Relaxed structures: P-31m Ta2N(0001) on Fm-3m Au(111)

1 cell of Ta2N(0001) on 3 of Au(111), with [2-1-10] along [1-21]; the film is strained by −4.6% and −4.6% in the plane and +5.4% along its normal. The learned potential PET-MAD placed the film on the substrate, for up to three pairs of terminations. DFT then relaxed up to 6 Å on each side of the interface, with the rest of the substrate held and the rest of the film rigid, and the same atoms of each slab alone.

The interface (15 Au, 9 N and 18 Ta atoms), relaxed in r2SCAN+rVV10:
42
Lattice="0 5.0357 0 -4.361 -2.5178 0 0 0 40.32" pbc="T T F"
Au -4.359 -0.842 7.266
Au -2.906 1.676 7.266
Au -1.452 4.194 7.266
Au -2.907 -0.004 9.694
Au -1.454 2.514 9.694
Au 0 5.032 9.694
Au -2.907 -1.679 12.065
Au -1.454 0.839 12.065
Au 0 3.357 12.065
Au -4.353 -0.845 14.431
Au -2.901 1.674 14.435
Au -1.448 4.192 14.435
Au -2.924 0 16.815
Au -0.01 0.01 16.815
Au -1.468 2.524 16.815
Ta -2.96 -1.651 19.137
Ta -1.482 0.806 19.1
Ta -4.349 0.876 19.102
N -1.465 2.521 20.357
Ta -0.009 1.679 21.63
Ta -2.904 1.676 21.657
Ta -1.454 4.188 21.657
N -2.915 -0.007 22.946
N -0.001 0.003 22.946
Ta -2.92 -1.676 24.254
Ta -4.359 0.836 24.253
Ta -1.454 0.832 24.252
N -1.459 2.516 25.513
Ta -2.91 1.681 26.789
Ta -0.011 1.68 26.79
Ta -1.46 4.189 26.79
N -2.914 0.001 28.109
N -0.007 0 28.109
Ta -1.461 0.837 29.422
Ta -2.913 3.353 29.417
Ta -0.008 3.355 29.418
N -1.458 2.519 30.644
Ta -4.356 -0.838 31.983
Ta -1.462 -0.821 31.969
Ta -2.923 1.682 31.977
N -2.911 0.01 33.004
N -0.01 0.004 33.001

The strained slab of P-31m Ta2N(0001) alone (9 N and 18 Ta atoms), relaxed in r2SCAN+rVV10:
27
Lattice="0 5.0357 0 -4.361 -2.5178 0 0 0 28" pbc="T T F"
Ta -2.936 -1.669 7.103
Ta -1.432 0.735 7.141
Ta -4.266 0.862 7.141
N -1.438 2.502 8.312
Ta -4.359 -0.847 9.61
Ta -2.882 1.676 9.609
Ta -1.445 4.166 9.609
N -2.9 -0.01 10.902
N -4.355 2.505 10.902
Ta -4.347 0.832 12.208
Ta -1.446 0.82 12.208
Ta -2.911 3.352 12.203
N -1.452 2.51 13.466
Ta -2.902 1.674 14.741
Ta -0.004 1.673 14.742
Ta -1.453 4.182 14.743
N -2.907 -0.006 16.061
N 0 5.029 16.061
Ta -1.454 0.831 17.374
Ta -2.905 3.347 17.369
Ta -0.001 3.349 17.371
N -1.451 2.513 18.597
Ta -4.349 -0.844 19.936
Ta -1.455 -0.828 19.921
Ta -2.916 1.676 19.93
N -2.903 0.004 20.956
N -0.003 -0.002 20.954
